Relaxed surfaces of Pd8Au2Cu (C2/m)

Miller indices refer to the conventional cell with roughly a = 14.2 Å, b = 3.9 Å, c = 6.2 Å, beta = 105.4°. A slab's termination, or an adsorbate's site, needn't be the most stable one. Unless it was free, the lattice is the bulk crystal's, which may come from another functional.

A (112) slab (8 Au, 4 Cu and 32 Pd atoms), relaxed in RPBE:
44
Lattice="7.475 0 0 -0.4475 10.1919 0 0 0 21.312" pbc="T T F"
Au 2.13 6.772 7.099
Au 2.719 9.589 7.075
Pd 5.84 0.32 7.218
Pd 0.994 1.276 7.165
Pd 3.761 2.19 7.204
Pd 1.566 4.012 7.203
Pd -0.008 8.646 7.17
Cu 6.385 3.08 7.319
Pd 4.316 4.931 7.259
Pd 6.904 5.835 7.252
Pd 4.851 7.682 7.265
Pd 4.255 0.548 9.53
Pd 6.871 1.529 9.477
Au 2.128 2.46 9.493
Pd 4.808 3.4 9.515
Pd -0.055 4.319 9.493
Pd 2.702 5.254 9.499
Cu 5.346 6.148 9.518
Pd 0.506 7.055 9.507
Pd 3.256 7.99 9.52
Au 1.074 9.838 9.483
Pd 5.868 8.886 9.551
Pd 2.664 0.844 11.819
Pd 5.277 1.762 11.797
Au 0.481 2.702 11.819
Pd 3.214 3.633 11.835
Pd 5.829 4.614 11.782
Au 1.088 5.516 11.829
Pd 3.769 6.468 11.761
Pd 6.381 7.364 11.792
Pd 1.656 8.299 11.805
Cu 4.291 9.206 11.794
Pd 6.935 10.1 11.813
Cu 3.699 2.082 13.993
Pd 4.786 7.672 14.047
Pd 5.769 0.231 14.053
Pd 1.043 1.15 14.109
Pd 6.324 2.972 14.108
Pd 1.615 3.886 14.147
Pd 4.244 4.842 14.094
Pd 2.17 6.708 14.142
Pd 2.733 9.519 14.06
Au 6.917 5.765 14.237
Au 0.032 8.582 14.213

A (112) slab with H added as an adsorbate (8 Au, 4 Cu, 1 H and 32 Pd atoms), relaxed in RPBE with the first 22 atoms held:
45
Lattice="7.475 0 0 -0.4475 10.1919 0 0 0 21.312" pbc="T T F"
Au 2.13 6.772 5.849
Au 2.719 9.589 5.825
Pd 0.994 1.276 5.915
Pd -0.008 8.646 5.92
Pd 5.84 0.32 5.968
Pd 3.761 2.19 5.954
Pd 1.566 4.012 5.953
Pd 4.316 4.931 6.009
Pd 6.904 5.835 6.002
Pd 4.851 7.682 6.015
Cu 6.385 3.08 6.069
Pd 6.871 1.529 8.227
Au 2.128 2.46 8.243
Pd -0.055 4.319 8.243
Pd 2.702 5.254 8.249
Au 1.074 9.838 8.233
Pd 4.255 0.548 8.28
Pd 4.808 3.4 8.265
Cu 5.346 6.148 8.268
Pd 0.506 7.055 8.257
Pd 3.256 7.99 8.27
Pd 5.868 8.886 8.301
Pd 5.27 1.763 10.549
Pd 5.815 4.611 10.541
Pd 3.756 6.468 10.528
Pd 6.37 7.364 10.544
Cu 4.283 9.206 10.549
Pd 2.657 0.84 10.573
Au 0.474 2.701 10.579
Pd 3.205 3.638 10.598
Au 1.076 5.518 10.588
Pd 1.651 8.296 10.559
Pd 6.928 10.1 10.564
Cu 3.684 2.07 12.747
Pd 5.753 0.235 12.811
Pd 4.779 7.691 12.81
Pd 2.716 9.517 12.821
Pd 1.027 1.136 12.866
Pd 6.31 2.962 12.87
Pd 1.577 3.863 12.936
Pd 4.257 4.832 12.891
Pd 2.145 6.734 12.94
Au 6.888 5.765 12.995
Au 0.014 8.579 12.962
H 2.632 5.142 13.637

A (112) slab with H added as an adsorbate (8 Au, 4 Cu, 1 H and 32 Pd atoms), relaxed in RPBE with the first 22 atoms held:
45
Lattice="7.475 0 0 -0.4475 10.1919 0 0 0 21.312" pbc="T T F"
Au 2.13 6.772 5.849
Au 2.719 9.589 5.825
Pd 0.994 1.276 5.915
Pd -0.008 8.646 5.92
Pd 5.84 0.32 5.968
Pd 3.761 2.19 5.954
Pd 1.566 4.012 5.953
Pd 4.316 4.931 6.009
Pd 6.904 5.835 6.002
Pd 4.851 7.682 6.015
Cu 6.385 3.08 6.069
Pd 6.871 1.529 8.227
Au 2.128 2.46 8.243
Pd -0.055 4.319 8.243
Pd 2.702 5.254 8.249
Au 1.074 9.838 8.233
Pd 4.255 0.548 8.28
Pd 4.808 3.4 8.265
Cu 5.346 6.148 8.268
Pd 0.506 7.055 8.257
Pd 3.256 7.99 8.27
Pd 5.868 8.886 8.301
Pd 5.813 4.616 10.541
Pd 3.751 6.473 10.537
Pd 2.654 0.848 10.57
Pd 5.265 1.766 10.551
Au 0.47 2.706 10.57
Pd 3.203 3.639 10.595
Au 1.076 5.524 10.584
Pd 6.364 7.368 10.551
Pd 1.643 8.303 10.563
Cu 4.278 9.207 10.557
Pd 6.92 10.104 10.562
Pd 5.741 0.241 12.813
Cu 3.679 2.085 12.75
Pd 2.704 9.538 12.82
Pd 1.019 1.15 12.865
Pd 6.305 2.976 12.867
Pd 1.585 3.874 12.904
Pd 4.227 4.817 12.908
Pd 4.778 7.683 12.868
Au 6.907 5.764 12.989
Pd 2.114 6.727 12.956
Au 0.003 8.595 12.964
H 3.733 6.397 13.639

A (112) slab with S added as an adsorbate (8 Au, 4 Cu, 32 Pd and 1 S atoms), relaxed in RPBE with the first 22 atoms held:
45
Lattice="7.475 0 0 -0.4475 10.1919 0 0 0 21.312" pbc="T T F"
Au 2.13 6.772 5.849
Au 2.719 9.589 5.825
Pd 0.994 1.276 5.915
Pd -0.008 8.646 5.92
Pd 5.84 0.32 5.968
Pd 3.761 2.19 5.954
Pd 1.566 4.012 5.953
Pd 4.316 4.931 6.009
Pd 6.904 5.835 6.002
Pd 4.851 7.682 6.015
Cu 6.385 3.08 6.069
Pd 6.871 1.529 8.227
Au 2.128 2.46 8.243
Pd -0.055 4.319 8.243
Pd 2.702 5.254 8.249
Au 1.074 9.838 8.233
Pd 4.255 0.548 8.28
Pd 4.808 3.4 8.265
Cu 5.346 6.148 8.268
Pd 0.506 7.055 8.257
Pd 3.256 7.99 8.27
Pd 5.868 8.886 8.301
Pd 5.259 1.776 10.543
Pd 3.739 6.473 10.53
Pd 6.352 7.367 10.547
Cu 4.264 9.209 10.545
Pd 2.645 0.844 10.566
Au 0.468 2.716 10.588
Pd 3.183 3.645 10.598
Pd 5.791 4.612 10.56
Au 1.059 5.522 10.588
Pd 1.636 8.291 10.576
Pd 6.915 10.108 10.551
Cu 3.664 2.054 12.732
Pd 5.718 0.237 12.794
Pd 4.753 7.71 12.81
Pd 2.682 9.548 12.818
Pd 0.99 1.139 12.854
Pd 6.296 2.953 12.866
Pd 4.27 4.816 12.915
Pd 1.531 3.831 13.007
Au 6.868 5.787 12.976
Pd 2.104 6.796 12.966
Au -0.03 8.611 12.955
S 2.652 5.171 14.428

A (112) slab with S added as an adsorbate (8 Au, 4 Cu, 32 Pd and 1 S atoms), relaxed in RPBE with the first 22 atoms held:
45
Lattice="7.475 0 0 -0.4475 10.1919 0 0 0 21.312" pbc="T T F"
Au 2.13 6.772 5.849
Au 2.719 9.589 5.825
Pd 0.994 1.276 5.915
Pd -0.008 8.646 5.92
Pd 5.84 0.32 5.968
Pd 3.761 2.19 5.954
Pd 1.566 4.012 5.953
Pd 4.316 4.931 6.009
Pd 6.904 5.835 6.002
Pd 4.851 7.682 6.015
Cu 6.385 3.08 6.069
Pd 6.871 1.529 8.227
Au 2.128 2.46 8.243
Pd -0.055 4.319 8.243
Pd 2.702 5.254 8.249
Au 1.074 9.838 8.233
Pd 4.255 0.548 8.28
Pd 4.808 3.4 8.265
Cu 5.346 6.148 8.268
Pd 0.506 7.055 8.257
Pd 3.256 7.99 8.27
Pd 5.868 8.886 8.301
Pd 5.817 4.616 10.538
Pd 3.763 6.47 10.507
Pd 6.377 7.372 10.536
Cu 4.286 9.216 10.542
Pd 2.653 0.846 10.587
Pd 5.259 1.787 10.563
Au 0.469 2.708 10.584
Pd 3.188 3.649 10.609
Au 1.079 5.518 10.583
Pd 1.657 8.3 10.551
Pd 6.929 10.113 10.571
Cu 3.687 2.082 12.738
Pd 5.741 0.223 12.797
Pd 4.236 4.894 12.849
Pd 4.781 7.681 12.785
Pd 2.727 9.512 12.818
Pd 1.054 1.104 12.939
Pd 6.234 3.002 12.931
Pd 2.156 6.73 12.884
Pd 1.644 3.938 13.013
Au 6.901 5.812 12.974
Au 0.022 8.579 12.951
S 0.415 2.669 14.421

A (112) slab with S added as an adsorbate (8 Au, 4 Cu, 32 Pd and 1 S atoms), relaxed in RPBE with the first 22 atoms held:
45
Lattice="7.475 0 0 -0.4475 10.1919 0 0 0 21.312" pbc="T T F"
Au 2.13 6.772 5.849
Au 2.719 9.589 5.825
Pd 0.994 1.276 5.915
Pd -0.008 8.646 5.92
Pd 5.84 0.32 5.968
Pd 3.761 2.19 5.954
Pd 1.566 4.012 5.953
Pd 4.316 4.931 6.009
Pd 6.904 5.835 6.002
Pd 4.851 7.682 6.015
Cu 6.385 3.08 6.069
Pd 6.871 1.529 8.227
Au 2.128 2.46 8.243
Pd -0.055 4.319 8.243
Pd 2.702 5.254 8.249
Au 1.074 9.838 8.233
Pd 4.255 0.548 8.28
Pd 4.808 3.4 8.265
Cu 5.346 6.148 8.268
Pd 0.506 7.055 8.257
Pd 3.256 7.99 8.27
Pd 5.868 8.886 8.301
Pd 5.826 4.619 10.529
Pd 3.767 6.474 10.54
Pd 2.648 0.851 10.584
Pd 5.272 1.759 10.569
Au 0.475 2.712 10.564
Pd 3.212 3.641 10.578
Au 1.083 5.527 10.568
Pd 6.367 7.37 10.567
Pd 1.648 8.308 10.566
Cu 4.283 9.211 10.551
Pd 6.921 10.116 10.577
Cu 3.684 2.124 12.733
Pd 6.314 3.004 12.849
Pd 4.243 4.843 12.85
Pd 5.811 0.298 12.912
Pd 1.026 1.203 12.874
Pd 1.621 3.906 12.888
Pd 2.15 6.701 12.893
Pd 4.806 7.604 12.92
Au 0.04 8.583 12.948
Pd 2.66 9.578 12.879
Au 6.931 5.75 12.985
S 4.259 9.211 14.406
